Relaxed point defects in Sc5Zn6N9 (P-3m1)

Each is one defect in a periodic cell, named by the atoms that it adds and removes. Nearby atoms may have rearranged, and its site needn't be the most stable one. Unless it was free, the lattice is the bulk crystal's, which may come from another functional.

One N vacancy (N62Sc35Zn42, net moment 1 μB), relaxed in r2SCAN:
139
Lattice="-8.1559 -2.8253 0 6.5247 -5.6506 0 0 0 24.6991" pbc="T T T"
Sc -3.267 -5.646 0.027
Sc 0.006 -5.649 0.027
Sc -0.001 -0.006 0.027
N -1.631 -6.592 1.274
N 1.635 -6.591 1.26
N -6.524 -3.771 1.256
N -3.266 -3.764 1.26
N 0.003 -3.765 1.256
N 3.259 -3.766 1.256
N -1.632 -0.946 1.26
Zn 0.006 -7.537 2.207
Zn -4.903 -4.707 2.205
Zn -1.632 -4.702 2.207
Zn 1.637 -4.701 2.205
Zn 4.887 -4.713 2.207
Zn -3.262 -1.884 2.202
Zn 0.003 -1.893 2.205
Zn -1.631 -6.592 4.248
N 0.001 -7.534 4.253
Zn 1.632 -6.591 4.253
N -4.895 -4.708 4.253
N -1.632 -4.708 4.253
N 1.632 -4.708 4.253
N 4.894 -4.71 4.253
Zn -6.526 -3.766 4.258
Zn -3.264 -3.767 4.253
Zn 0 -3.768 4.258
Zn 3.264 -3.766 4.258
N -3.262 -1.884 4.252
N 0 -1.885 4.253
Zn -1.631 -0.943 4.253
Zn 0 -7.533 6.302
Zn -4.893 -4.708 6.302
Zn -1.632 -4.709 6.302
Zn 1.632 -4.709 6.302
Zn 4.895 -4.709 6.302
Zn -3.262 -1.884 6.301
Zn -0.001 -1.884 6.302
N -1.631 -6.592 7.241
N 1.631 -6.592 7.241
N -6.525 -3.767 7.241
N -3.263 -3.767 7.241
N 0 -3.767 7.241
N 3.262 -3.767 7.241
N -1.631 -0.942 7.241
Sc -3.262 -5.65 8.49
Sc 0 -5.651 8.49
Sc 3.263 -5.65 8.49
Sc -4.894 -2.825 8.49
Sc -1.631 -2.826 8.49
Sc 1.631 -2.825 8.49
Sc 0 0 8.49
N 0 -7.534 9.778
N -4.894 -4.709 9.778
N -1.631 -4.709 9.778
N 1.631 -4.709 9.778
N 4.894 -4.709 9.778
N -3.262 -1.884 9.78
N 0 -1.884 9.778
Sc -1.631 -6.592 11.061
Sc 1.632 -6.592 11.063
Sc -6.525 -3.768 11.062
Sc -3.263 -3.767 11.063
Sc 0.001 -3.767 11.062
Sc 3.262 -3.766 11.062
Sc -1.631 -0.942 11.063
N -3.263 -5.651 12.346
N 0 -5.65 12.346
N 3.264 -5.649 12.346
N -4.895 -2.825 12.346
N -1.631 -2.827 12.346
N 1.631 -2.825 12.344
N 0 0 12.346
Sc 0.001 -7.534 13.627
Sc -4.898 -4.707 13.632
Sc -1.631 -4.708 13.627
Sc 1.635 -4.706 13.632
Sc 4.893 -4.709 13.627
Sc -3.262 -1.884 13.635
Sc 0 -1.888 13.632
N -1.631 -6.592 14.905
N 1.636 -6.59 14.914
N -6.525 -3.772 14.916
N -3.267 -3.764 14.914
N 0.004 -3.765 14.916
N 3.259 -3.764 14.916
N -1.631 -0.947 14.914
Sc 3.258 -5.65 16.211
Sc -3.268 -5.646 16.186
Sc 0.007 -5.648 16.186
Sc -4.892 -2.83 16.211
Sc -1.628 -2.821 16.211
Sc 1.631 -2.825 16.219
Sc -0.001 -0.007 16.186
N -0.005 -7.536 17.423
N -1.627 -4.712 17.423
N 4.895 -4.704 17.423
N -4.893 -4.702 17.47
N 1.637 -4.712 17.47
N -3.262 -1.884 17.474
N -0.006 -1.887 17.47
Zn -1.631 -6.592 18.325
Zn 1.606 -6.611 18.408
Zn -3.233 -3.779 18.408
Zn -0.007 -3.793 18.406
Zn 3.288 -3.76 18.406
Zn -6.544 -3.748 18.406
Zn -1.635 -0.91 18.408
Zn -0.317 -7.372 20.448
N 1.52 -6.652 20.449
Zn -1.614 -5.064 20.448
Zn 1.74 -4.727 20.448
Zn -4.932 -4.605 20.448
Zn 5.193 -4.516 20.448
N -0.021 -3.897 20.449
N -3.155 -3.834 20.449
N -6.627 -3.684 20.449
N 3.385 -3.72 20.449
Zn -0.071 -1.969 20.448
Zn -3.262 -1.884 20.449
N -1.627 -0.816 20.449
Zn 1.604 -6.611 22.489
Zn -3.233 -3.781 22.489
Zn -0.008 -3.796 22.49
Zn 3.291 -3.76 22.49
Zn -6.546 -3.746 22.49
Zn -1.634 -0.909 22.489
Zn -1.631 -6.592 22.571
N -4.894 -4.702 23.433
N 1.637 -4.712 23.433
N -3.262 -1.884 23.427
N -0.006 -1.887 23.433
N -0.005 -7.535 23.479
N -1.628 -4.713 23.479
N 4.895 -4.704 23.479
Sc 3.258 -5.65 24.694
Sc -4.892 -2.83 24.694
Sc -1.628 -2.822 24.694
Sc 1.631 -2.825 24.681
